Relaxed structures: Cmc21 K2S3(110) on R3m Sb2TeSe2(0001)

2 cells of K2S3(110) on 6 of Sb2TeSe2(0001), with [001] along [10-10]; the film is strained by +0.7% and −3.0% in the plane and +0.5% along its normal. The learned potential PET-MAD placed the film on the substrate, for up to three pairs of terminations. DFT then relaxed up to 6 Å on each side of the interface, with the rest of the substrate held and the rest of the film rigid, and the same atoms of each slab alone.

The interface (32 K, 48 S, 36 Sb, 36 Se and 18 Te atoms), relaxed in r2SCAN+rVV10:
170
Lattice="0 7.1247 0 -12.3404 0 0 0 0 67.2" pbc="T T F"
Se -12.335 2.375 7.446
Se -8.222 2.375 7.446
Se -4.108 2.375 7.446
Se -10.279 5.937 7.446
Se -6.165 5.937 7.446
Se -2.052 5.937 7.446
Sb -12.338 -0.001 8.941
Sb -8.225 -0.001 8.941
Sb -4.111 -0.001 8.941
Sb -10.281 3.562 8.941
Sb -6.168 3.562 8.941
Sb -2.054 3.562 8.941
Se -10.278 1.19 10.772
Se -6.165 1.19 10.772
Se -2.051 1.19 10.772
Se -12.335 4.752 10.772
Se -8.221 4.752 10.772
Se -4.108 4.752 10.772
Sb -8.227 2.375 12.621
Sb -4.114 2.375 12.621
Sb 0 2.375 12.621
Sb -10.284 5.937 12.621
Sb -6.17 5.937 12.621
Sb -2.057 5.937 12.621
Te -8.227 0 14.39
Te -4.114 0 14.39
Te 0 0 14.39
Te -10.284 3.562 14.39
Te -6.17 3.562 14.39
Te -2.057 3.562 14.39
Se -10.284 1.188 17.379
Se -6.17 1.188 17.379
Se -2.057 1.188 17.379
Se -8.227 4.75 17.379
Se -4.114 4.75 17.379
Se 0 4.75 17.379
Sb -8.227 2.375 18.885
Sb -4.114 2.375 18.885
Sb 0 2.375 18.885
Sb -10.284 5.937 18.885
Sb -6.17 5.937 18.885
Sb -2.057 5.937 18.885
Se -8.227 0 20.692
Se -4.114 0 20.692
Se 0 0 20.692
Se -10.284 3.562 20.692
Se -6.17 3.562 20.692
Se -2.057 3.562 20.692
Sb -10.284 1.188 22.54
Sb -6.17 1.188 22.54
Sb -2.057 1.188 22.54
Sb -8.227 4.75 22.54
Sb -4.114 4.75 22.54
Sb 0 4.75 22.54
Te -8.227 2.375 24.309
Te -4.114 2.375 24.309
Te 0 2.375 24.309
Te -10.284 5.937 24.309
Te -6.17 5.937 24.309
Te -2.057 5.937 24.309
Se -8.227 0 27.298
Se -4.114 0 27.298
Se 0 0 27.298
Se -10.284 3.562 27.298
Se -6.17 3.562 27.298
Se -2.057 3.562 27.298
Sb -10.284 1.188 28.804
Sb -6.17 1.188 28.804
Sb -2.057 1.188 28.804
Sb -8.227 4.75 28.804
Sb -4.114 4.75 28.804
Sb 0 4.75 28.804
Se -8.234 2.377 30.635
Se -4.103 2.388 30.619
Se -10.293 5.928 30.646
Se -2.049 5.932 30.649
Se -0.003 2.367 30.672
Se -6.171 5.948 30.656
Sb -4.112 7.074 32.442
Sb -12.338 0.016 32.491
Sb -10.28 3.559 32.519
Sb -6.168 3.586 32.468
Sb -2.067 3.562 32.516
Sb -8.241 7.102 32.452
Te -6.167 1.154 34.195
Te -10.278 1.175 34.278
Te -2.074 1.166 34.263
Te -12.338 4.749 34.277
Te -8.21 4.757 34.259
Te -4.133 4.761 34.269
K -0.243 2.509 37.248
K -6.475 2.651 37.341
S -3.279 3.266 37.259
S -9.529 3.35 37.263
S -10.676 4.631 38.422
S -4.396 4.614 38.376
K -9.866 0.682 38.987
K -3.693 0.657 38.99
S -6.776 7.116 39.161
S -0.595 7.091 39.195
S -11.249 3.536 40.105
S -5.068 3.573 40.059
K -1.965 4.338 40.216
K -8.173 4.369 40.22
S -7.36 1.171 40.789
S -1.197 1.157 40.809
S -8.716 7.122 41.881
S -2.558 7.106 41.891
K -11.793 6.02 42.139
K -5.624 6.026 42.129
K -10.56 2.434 42.999
K -4.39 2.434 42.999
S -7.436 3.569 43.237
S -1.265 3.569 43.237
S -8.816 4.731 44.295
S -2.646 4.731 44.295
K -7.975 0.819 44.88
K -1.805 0.819 44.88
S -11.021 7.114 45.12
S -4.851 7.114 45.12
S -9.47 3.557 45.893
S -3.3 3.557 45.893
K -6.35 4.38 46.134
K -0.18 4.38 46.134
S -11.672 1.165 46.719
S -5.502 1.165 46.719
S -6.893 0.013 47.773
S -0.723 0.013 47.773
K -9.936 5.995 48.014
K -3.765 5.995 48.014
K -8.731 2.434 48.885
K -2.561 2.434 48.885
S -11.777 3.569 49.123
S -5.607 3.569 49.123
S -6.987 4.731 50.181
S -0.817 4.731 50.181
K -12.316 0.819 50.766
K -6.146 0.819 50.766
S -9.192 7.114 51.006
S -3.022 7.114 51.006
S -7.641 3.557 51.779
S -1.471 3.557 51.779
K -10.691 4.38 52.02
K -4.521 4.38 52.02
S -9.843 1.165 52.605
S -3.673 1.165 52.605
S -11.235 0.013 53.659
S -5.064 0.013 53.659
K -8.107 5.995 53.9
K -1.936 5.995 53.9
K -6.93 2.444 54.76
K -0.76 2.444 54.76
S -10.006 3.559 55.002
S -3.836 3.559 55.002
S -11.367 4.733 56.082
S -5.197 4.733 56.082
K -10.563 0.787 56.693
K -4.393 0.787 56.693
S -7.475 7.124 56.84
S -1.305 7.124 56.84
S -11.939 3.583 57.73
S -5.769 3.583 57.73
K -8.845 4.243 57.874
K -2.674 4.243 57.874
S -8.123 1.031 58.539
S -1.953 1.031 58.539
K -12.239 6.185 59.643
K -6.069 6.185 59.643
S -9.179 6.828 59.73
S -3.008 6.828 59.73

The strained slab of Cmc21 K2S3(110) alone (32 K and 48 S atoms), relaxed in r2SCAN+rVV10:
80
Lattice="0 7.1247 0 -12.3404 0 0 0 0 35.84" pbc="T T F"
K -6.489 2.632 6.739
K -0.319 2.633 6.74
S -9.551 3.309 6.66
S -3.381 3.309 6.66
S -10.632 4.636 7.835
S -4.462 4.636 7.834
K -9.895 0.715 8.493
K -3.724 0.715 8.493
S -6.794 0.022 8.649
S -0.624 0.022 8.649
S -11.256 3.584 9.534
S -5.085 3.584 9.534
K -8.178 4.38 9.675
K -2.008 4.38 9.676
S -7.385 1.199 10.279
S -1.214 1.199 10.279
S -8.741 0.017 11.361
S -2.571 0.017 11.361
K -11.818 6.041 11.605
K -5.649 6.041 11.605
K -10.62 2.464 12.471
K -4.45 2.464 12.471
S -7.496 3.599 12.709
S -1.325 3.599 12.709
S -8.876 4.761 13.768
S -2.706 4.761 13.768
K -8.035 0.849 14.352
K -1.864 0.849 14.352
S -11.081 0.019 14.592
S -4.91 0.019 14.592
S -9.53 3.588 15.365
S -3.36 3.588 15.365
K -6.41 4.41 15.606
K -0.24 4.41 15.606
S -11.732 1.195 16.191
S -5.562 1.195 16.191
S -6.953 0.043 17.245
S -0.783 0.043 17.245
K -9.995 6.025 17.486
K -3.825 6.025 17.486
K -8.791 2.464 18.357
K -2.621 2.464 18.357
S -11.837 3.599 18.595
S -5.667 3.599 18.595
S -7.047 4.761 19.653
S -0.877 4.761 19.653
K -6.206 0.849 20.238
K -0.035 0.849 20.238
S -9.252 0.019 20.478
S -3.082 0.019 20.478
S -7.701 3.588 21.251
S -1.531 3.588 21.251
K -10.751 4.41 21.492
K -4.581 4.41 21.492
S -9.903 1.195 22.077
S -3.733 1.195 22.077
S -11.294 0.043 23.131
S -5.124 0.043 23.131
K -8.166 6.025 23.372
K -1.996 6.025 23.372
K -6.99 2.474 24.232
K -0.82 2.474 24.232
S -10.066 3.59 24.474
S -3.896 3.59 24.474
S -11.427 4.763 25.554
S -5.257 4.763 25.554
K -10.623 0.817 26.165
K -4.453 0.817 26.165
S -7.535 0.029 26.312
S -1.365 0.029 26.312
S -11.999 3.613 27.202
S -5.828 3.613 27.202
K -8.905 4.273 27.347
K -2.734 4.273 27.347
S -8.183 1.061 28.011
S -2.013 1.061 28.011
K -12.299 6.215 29.115
K -6.129 6.215 29.115
S -9.239 6.858 29.202
S -3.068 6.858 29.202
